Relaxed crystal structures

Bi2IrSe5 (P-3m1), relaxed in r2SCAN+rVV10:
{"group": "P-3m1", "cell": {"a": 3.869, "c": 15.829}, "sites": [["Bi", "2d", "1/3", "2/3", 0.3666], ["Ir", "1a", 0, 0, 0], ["Se", "1b", 0, 0, 0.5], ["Se", "2c", 0, 0, 0.2572], ["Se", "2d", "1/3", "2/3", 0.0741]]}

Bi2IrSe5 (C2/m), relaxed in r2SCAN+rVV10:
{"group": "C2/m", "cell": {"a": 18.357, "b": 3.92, "c": 12.6, "beta": 115.55}, "sites": [["Ir", "4i", 0.6573, 0, 0.9778], ["Se", "4i", 0.9079, 0, 0.156], ["Se", "4i", 0.2373, 0, 0.0962], ["Se", "4i", 0.5679, 0, 0.0758], ["Bi", "4i", 0.347, 0, 0.3537], ["Se", "4i", 0.7555, 0, 0.3843], ["Bi", "4i", 0.076, 0, 0.2638], ["Se", "4i", 0.5428, 0, 0.3981]]}

Bi2IrSe5 (C2/m), relaxed in r2SCAN+rVV10:
{"group": "C2/m", "cell": {"a": 14.758, "b": 3.903, "c": 14.68, "beta": 105.06}, "sites": [["Ir", "4i", 0.6639, 0, 0.0428], ["Se", "4i", 0.9304, 0, 0.0283], ["Se", "4i", 0.275, 0, 0.0994], ["Se", "4i", 0.6124, 0, 0.1922], ["Bi", "4i", 0.9874, 0, 0.2531], ["Se", "4i", 0.4196, 0, 0.363], ["Bi", "4i", 0.7568, 0, 0.3618], ["Se", "4i", 0.1451, 0, 0.4201]]}

Bi2IrSe5 (C2/m), relaxed in r2SCAN+rVV10:
{"group": "C2/m", "cell": {"a": 31.348, "b": 3.893, "c": 6.804, "beta": 93.67}, "sites": [["Ir", "4i", 0.0921, 0, 0.1835], ["Se", "4i", 0.0428, 0, 0.8874], ["Se", "4i", 0.1425, 0, 0.5027], ["Se", "4i", 0.549, 0, 0.3004], ["Se", "4i", 0.6358, 0, 0.0651], ["Bi", "4i", 0.5885, 0, 0.6824], ["Bi", "4i", 0.2002, 0, 0.8696], ["Se", "4i", 0.2452, 0, 0.2575]]}

PbBiIrSe4Br (C2/m), no spin, relaxed in r2SCAN+rVV10:
{"group": "C2/m", "cell": {"a": 32.594, "b": 3.834, "c": 6.796, "beta": 95.76}, "sites": [["Ir", "4i", 0.0907, 0, 0.185], ["Se", "4i", 0.0429, 0, 0.8873], ["Se", "4i", 0.1385, 0, 0.5126], ["Se", "4i", 0.5498, 0, 0.2905], ["Se", "4i", 0.6365, 0, 0.0647], ["Pb", "4i", 0.5844, 0, 0.6852], ["Bi", "4i", 0.1909, 0, 0.848], ["Br", "4i", 0.2402, 0, 0.253]]}

Bi2IrSe5 (P2/m), relaxed in r2SCAN+rVV10:
{"group": "P2/m", "cell": {"a": 7.58, "b": 3.935, "c": 27.473, "beta": 92.38}, "sites": [["Ir", "2m", 0.3189, 0, 0.0656], ["Ir", "2n", 0.81, 0.5, 0.0659], ["Se", "2m", -0.0003, 0, 0.0477], ["Se", "2m", 0.6293, 0, 0.0926], ["Se", "2n", 0.339, 0.5, 0.0123], ["Se", "2n", 0.3301, 0.5, 0.1247], ["Se", "2n", 0.8981, 0.5, 0.1557], ["Bi", "2m", 0.6906, 0, 0.2081], ["Bi", "2n", 0.1869, 0.5, 0.2277], ["Se", "2m", 0.9953, 0, 0.2762], ["Se", "2n", 0.5293, 0.5, 0.2718], ["Se", "2n", 0.8386, 0.5, 0.3738], ["Se", "2m", 0.3382, 0, 0.373], ["Bi", "2m", 0.6718, 0, 0.4298], ["Bi", "2n", 0.1723, 0.5, 0.4296], ["Se", "1c", 0, 0, 0.5], ["Se", "1h", 0.5, 0.5, 0.5]]}

Bi2IrSe5 (P-1), relaxed in r2SCAN+rVV10:
{"group": "P-1", "cell": {"a": 7.393, "b": 7.401, "c": 36.952, "alpha": 88.25, "beta": 88.11, "gamma": 119.97}, "sites": [["Se", "2i", -0.0106, -0.0103, 0.0343], ["Se", "2i", 0.4891, -0.0111, 0.0343], ["Se", "2i", -0.0114, 0.4893, 0.0343], ["Se", "2i", 0.489, 0.4892, 0.0343], ["Ir", "2i", 0.1459, 0.3135, 0.0643], ["Ir", "2i", 0.6455, 0.3125, 0.0643], ["Ir", "2i", 0.146, 0.8131, 0.0643], ["Ir", "2i", 0.6465, 0.8131, 0.0643], ["Se", "2i", 0.2991, 0.135, 0.1013], ["Se", "2i", 0.8006, 0.1345, 0.1016], ["Se", "2i", 0.3023, 0.6362, 0.1013], ["Se", "2i", 0.8005, 0.6329, 0.1013], ["Se", "2i", 0.4378, 0.096, 0.1911], ["Se", "2i", 0.0936, 0.4245, 0.191], ["Se", "2i", 0.7655, 0.7688, 0.1911], ["Bi", "2i", 0.7539, 0.0838, 0.2317], ["Bi", "2i", 0.0849, 0.7492, 0.2308], ["Bi", "2i", 0.4194, 0.419, 0.2307], ["Se", "2i", 0.0657, 0.0679, 0.2825], ["Se", "2i", 0.4001, 0.721, 0.282], ["Se", "2i", 0.7469, 0.4149, 0.282], ["Bi", "2i", 0.0562, 0.3861, 0.3272], ["Bi", "2i", 0.7241, 0.7212, 0.3272], ["Se", "2i", 0.7161, 0.0399, 0.3723], ["Se", "2i", 0.0312, 0.6968, 0.3722], ["Se", "2i", 0.3744, 0.3829, 0.3723], ["Bi", "2i", 0.0236, 0.0237, 0.4234], ["Bi", "2i", 0.3591, 0.6892, 0.4234], ["Bi", "2i", 0.6934, 0.358, 0.4234], ["Se", "2i", 0.3447, 0.0113, 0.4634], ["Se", "2i", 0.0124, 0.3449, 0.4635], ["Se", "2i", 0.6787, 0.6776, 0.4635]]}

Bi2IrSe5 (P-1), relaxed in r2SCAN+rVV10:
{"group": "P-1", "cell": {"a": 9.439, "b": 11.47, "c": 12.486, "alpha": 92.08, "beta": 68.06, "gamma": 76.85}, "sites": [["Ir", "2i", 0.332, 0.9453, 0.9838], ["Ir", "2i", 0.3383, 0.2766, 0.9835], ["Ir", "2i", 0.3292, 0.6128, 0.9876], ["Se", "2i", 0.0501, -0.0224, 0.0775], ["Se", "2i", 0.0501, 0.3475, 0.0708], ["Se", "2i", 0.0448, 0.6828, 0.0854], ["Se", "2i", 0.3686, 0.1103, 0.1038], ["Se", "2i", 0.3713, 0.4449, 0.1049], ["Se", "2i", 0.3685, 0.7768, 0.1019], ["Se", "2i", 0.3149, 0.1135, 0.8633], ["Se", "2i", 0.3157, 0.441, 0.8628], ["Se", "2i", 0.346, 0.7685, 0.8535], ["Bi", "2i", 0.8955, 0.1972, 0.2219], ["Bi", "2i", 0.7835, 0.6811, 0.3229], ["Se", "2i", 0.7182, 0.4533, 0.3858], ["Se", "2i", 0.73, 0.9559, 0.3842], ["Bi", "2i", 0.1491, 0.3214, 0.3571], ["Bi", "2i", 0.1154, 0.8396, 0.357], ["Se", "2i", 0.0437, 0.61, 0.3981], ["Se", "2i", 0.0782, 0.1002, 0.3988], ["Bi", "2i", 0.4479, 0.5273, 0.3424], ["Bi", "2i", 0.4453, 0.0048, 0.3592], ["Se", "2i", 0.3641, 0.7773, 0.4267], ["Se", "2i", 0.3927, 0.2733, 0.4234]]}

Bi2IrSe5 (P-1), relaxed in r2SCAN+rVV10:
{"group": "P-1", "cell": {"a": 7.268, "b": 7.321, "c": 19.895, "alpha": 91.15, "beta": 98.48, "gamma": 123.96}, "sites": [["Ir", "2i", 0.2192, 0.2037, -0.0032], ["Ir", "2i", 0.7826, 0.2969, 0.0034], ["Se", "2i", 0.4507, 0.5908, 0.0645], ["Se", "2i", 0.9648, 0.65, 0.0757], ["Se", "2i", 0.4516, 0.0888, 0.0638], ["Se", "2i", 0.9676, 0.149, 0.0762], ["Se", "2i", -0.1481, -0.0854, 0.2331], ["Se", "2i", 0.202, 0.5885, 0.2339], ["Se", "2i", 0.5235, 0.2646, 0.2338], ["Bi", "2i", 0.2355, -0.054, 0.312], ["Bi", "2i", -0.0993, 0.2806, 0.3119], ["Bi", "2i", 0.569, 0.6132, 0.3157], ["Se", "2i", 0.6161, -0.0164, 0.4128], ["Se", "2i", -0.0381, 0.6343, 0.4129], ["Se", "2i", 0.272, 0.2938, 0.4126], ["Bi", "2i", 0.3384, 0.6634, 0.5001]]}

Bi2IrSe5 (P-3), no spin, relaxed in r2SCAN+rVV10:
{"group": "P-3", "cell": {"a": 7.247, "c": 19.246}, "sites": [["Ir", "1a", 0, 0, 0], ["Ir", "3e", 0.5, 0, 0], ["Se", "6g", 0.1663, 0.3325, 0.0699], ["Se", "2d", "2/3", "1/3", 0.0667], ["Se", "2c", 0, 0, 0.2328], ["Se", "2d", "1/3", "2/3", 0.2319], ["Se", "2d", "2/3", "1/3", 0.2352], ["Bi", "6g", 0.333, -0.0025, 0.3127], ["Se", "6g", 0.6621, -0.0004, 0.4125], ["Bi", "2d", "1/3", "2/3", 0.5001]]}

Bi2IrSe5 (P-1), relaxed in r2SCAN+rVV10:
{"group": "P-1", "cell": {"a": 12.085, "b": 7.311, "c": 20.317, "alpha": 96.11, "beta": 102.83, "gamma": 89.96}, "sites": [["Ir", "2i", 0.109, 0.0771, 0.9969], ["Ir", "2i", 0.1088, 0.5767, 0.9966], ["Ir", "2i", 0.6086, 0.1715, 0.9969], ["Ir", "2i", 0.6094, 0.6711, 0.9975], ["Se", "2i", 0.2293, 0.3478, 0.0634], ["Se", "2i", 0.2301, 0.8468, 0.0631], ["Se", "2i", 0.9879, 0.1875, 0.0751], ["Se", "2i", 0.9885, 0.6896, 0.0751], ["Se", "2i", 0.7303, 0.4397, 0.0635], ["Se", "2i", 0.7294, 0.9411, 0.064], ["Se", "2i", 0.4871, 0.1069, 0.0747], ["Se", "2i", 0.4878, 0.604, 0.0751], ["Se", "2i", 0.9025, -0.0666, 0.2353], ["Se", "2i", 0.0706, 0.4453, 0.2367], ["Se", "2i", 0.2319, -0.0582, 0.2365], ["Se", "2i", 0.402, 0.4345, 0.2356], ["Se", "2i", 0.5695, -0.0643, 0.2359], ["Se", "2i", 0.7319, 0.4339, 0.2354], ["Bi", "2i", 0.0984, 0.7932, 0.3162], ["Bi", "2i", 0.9305, 0.2923, 0.3138], ["Bi", "2i", 0.2637, 0.2922, 0.3154], ["Bi", "2i", 0.5986, 0.2882, 0.3153], ["Bi", "2i", 0.4303, 0.7919, 0.3142], ["Bi", "2i", 0.7633, 0.7877, 0.3146], ["Se", "2i", 0.3046, 0.6494, 0.4148], ["Se", "2i", 0.9673, 0.6364, 0.4135], ["Se", "2i", 0.1327, 0.1521, 0.4146], ["Se", "2i", 0.8038, 0.1448, 0.4126], ["Se", "2i", 0.4674, 0.1372, 0.4138], ["Se", "2i", 0.6322, 0.6469, 0.4127], ["Bi", "2i", 0.1693, 0.5019, 0.5002], ["Bi", "2i", 0.669, -0.001, 0.4998]]}

IrSe2 (P21/c), no spin, relaxed in r2SCAN+rVV10:
{"group": "P2_1/a", "cell": {"a": 11.894, "b": 3.722, "c": 5.709, "beta": 88.38}, "sites": [["Ir", "4e", 0.1108, 0.1595, 0.9936], ["Se", "4e", 0.2025, 0.6623, 0.2217], ["Se", "4e", 0.9517, 0.3282, 0.2545]]}

Bi2IrSe5 (P-1), relaxed in r2SCAN+rVV10:
{"group": "P-1", "cell": {"a": 7.283, "b": 7.326, "c": 38.489, "alpha": 87.06, "beta": 91.39, "gamma": 123.94}, "sites": [["Ir", "2i", 0.2464, 0.233, 0.0729], ["Ir", "2i", 0.2454, 0.7324, 0.0729], ["Ir", "2i", 0.8035, 0.8202, 0.0761], ["Ir", "2i", 0.8043, 0.3202, 0.0762], ["Se", "2i", 0.4353, 0.0814, 0.107], ["Se", "2i", 0.4345, 0.5827, 0.1075], ["Se", "2i", 0.615, 0.9694, 0.0421], ["Se", "2i", 0.6155, 0.4692, 0.0421], ["Se", "2i", 0.9433, 0.1332, 0.1132], ["Se", "2i", 0.9407, 0.6336, 0.113], ["Se", "2i", 0.1098, 0.9215, 0.0361], ["Se", "2i", 0.1101, 0.4211, 0.0362], ["Se", "2i", 0.7341, 0.8164, 0.1931], ["Se", "2i", 0.0837, 0.4902, 0.1934], ["Se", "2i", 0.4056, 0.1665, 0.1935], ["Bi", "2i", 0.0668, 0.8045, 0.233], ["Bi", "2i", 0.732, 0.1396, 0.233], ["Bi", "2i", 0.3981, 0.47, 0.235], ["Se", "2i", 0.3815, 0.7873, 0.2841], ["Se", "2i", 0.7279, 0.4378, 0.2841], ["Se", "2i", 0.0384, 0.0979, 0.2842], ["Bi", "2i", 0.0477, 0.4188, 0.3285], ["Bi", "2i", 0.3713, 0.0925, 0.3284], ["Se", "2i", 0.036, 0.7267, 0.3726], ["Se", "2i", 0.693, 0.0725, 0.3725], ["Se", "2i", 0.3766, 0.4102, 0.3728], ["Bi", "2i", 0.3523, 0.7082, 0.4234], ["Bi", "2i", 0.6882, 0.3724, 0.4235], ["Bi", "2i", 0.0215, 0.0415, 0.4227], ["Se", "2i", 0.6808, 0.6907, 0.4636], ["Se", "2i", 0.012, 0.3505, 0.4635], ["Se", "2i", 0.3405, 0.0207, 0.4635]]}

Bi2IrSe5 (C2/m), relaxed in HSE06+D3:
{"group": "C2/m", "cell": {"a": 17.984, "b": 3.871, "c": 12.342, "beta": 115.37}, "sites": [["Ir", "4i", 0.6566, 0, 0.976], ["Se", "4i", 0.9093, 0, 0.1598], ["Se", "4i", 0.2355, 0, 0.0962], ["Se", "4i", 0.567, 0, 0.0767], ["Bi", "4i", 0.3474, 0, 0.3503], ["Se", "4i", 0.7556, 0, 0.3857], ["Bi", "4i", 0.0794, 0, 0.2682], ["Se", "4i", 0.5423, 0, 0.4]]}

Bi2IrSe5 (P-1), relaxed in HSE06+D3:
{"group": "P-1", "cell": {"a": 11.896, "b": 7.229, "c": 19.749, "alpha": 96.54, "beta": 104.02, "gamma": 89.9}, "sites": [["Ir", "2i", 0.1085, 0.0753, 0.9966], ["Ir", "2i", 0.108, 0.5751, 0.9962], ["Ir", "2i", 0.6078, 0.1735, 0.9968], ["Ir", "2i", 0.6095, 0.6729, 0.9982], ["Se", "2i", 0.2309, 0.3469, 0.0643], ["Se", "2i", 0.2324, 0.8456, 0.0646], ["Se", "2i", 0.9919, 0.1897, 0.0778], ["Se", "2i", 0.9921, 0.6927, 0.078], ["Se", "2i", 0.7331, 0.4433, 0.0657], ["Se", "2i", 0.7314, 0.9469, 0.0661], ["Se", "2i", 0.4897, 0.1082, 0.077], ["Se", "2i", 0.4906, 0.6029, 0.0777], ["Se", "2i", 0.8946, 0.9251, 0.2295], ["Se", "2i", 0.0622, 0.4483, 0.2321], ["Se", "2i", 0.2203, 0.9397, 0.2313], ["Se", "2i", 0.3942, 0.4286, 0.2305], ["Se", "2i", 0.5594, 0.9317, 0.2302], ["Se", "2i", 0.7202, 0.4251, 0.2287], ["Bi", "2i", 0.0928, 0.7935, 0.3151], ["Bi", "2i", 0.9234, 0.2894, 0.3092], ["Bi", "2i", 0.2577, 0.2912, 0.3128], ["Bi", "2i", 0.593, 0.2843, 0.313], ["Bi", "2i", 0.423, 0.7896, 0.3103], ["Bi", "2i", 0.7565, 0.7824, 0.3104], ["Se", "2i", 0.3068, 0.646, 0.4151], ["Se", "2i", 0.9632, 0.6353, 0.4115], ["Se", "2i", 0.1279, 0.1533, 0.4144], ["Se", "2i", 0.8055, 0.137, 0.4112], ["Se", "2i", 0.4639, 0.1379, 0.4124], ["Se", "2i", 0.6274, 0.6437, 0.4111], ["Bi", "2i", 0.1701, 0.5048, 0.5003], ["Bi", "2i", 0.6697, 0.9977, 0.499]]}

Bi2IrSe5 (P21/m), relaxed in r2SCAN+rVV10:
{"group": "P2_1/m", "cell": {"a": 10.345, "b": 3.917, "c": 20.614, "beta": 101.8}, "sites": [["Bi", "2e", 0.1616, 0.25, 0.2193], ["Bi", "2e", 0.197, 0.25, 0.8636], ["Bi", "2e", 0.7745, 0.25, 0.3116], ["Bi", "2e", 0.7982, 0.25, 0.953], ["Ir", "2e", 0.5095, 0.25, 0.5787], ["Ir", "2e", 0.8548, 0.25, 0.5176], ["Se", "2e", 0.027, 0.25, 0.7374], ["Se", "2e", 0.1011, 0.25, 0.5541], ["Se", "2e", 0.1489, 0.25, 0.4087], ["Se", "2e", 0.3567, 0.25, 0.3679], ["Se", "2e", 0.3584, 0.25, 0.0082], ["Se", "2e", 0.4165, 0.25, 0.6819], ["Se", "2e", 0.6142, 0.25, 0.4808], ["Se", "2e", 0.6427, 0.25, 0.1792], ["Se", "2e", 0.6706, 0.25, 0.8212], ["Se", "2e", 0.998, 0.25, 0.0936]]}

Bi2IrSe5 (P21/m), relaxed in HSE06+D3:
{"group": "P2_1/m", "cell": {"a": 10.122, "b": 3.866, "c": 20.221, "beta": 101.96}, "sites": [["Bi", "2e", 0.1643, 0.25, 0.2192], ["Bi", "2e", 0.2007, 0.25, 0.865], ["Bi", "2e", 0.7786, 0.25, 0.3124], ["Bi", "2e", 0.7962, 0.25, 0.953], ["Ir", "2e", 0.5102, 0.25, 0.5797], ["Ir", "2e", 0.8557, 0.25, 0.5182], ["Se", "2e", 0.0265, 0.25, 0.7369], ["Se", "2e", 0.1043, 0.25, 0.5547], ["Se", "2e", 0.1459, 0.25, 0.4065], ["Se", "2e", 0.3544, 0.25, 0.3659], ["Se", "2e", 0.3658, 0.25, 0.0092], ["Se", "2e", 0.4165, 0.25, 0.6838], ["Se", "2e", 0.6133, 0.25, 0.4804], ["Se", "2e", 0.6384, 0.25, 0.1787], ["Se", "2e", 0.6643, 0.25, 0.8202], ["Se", "2e", 0.9984, 0.25, 0.0921]]}
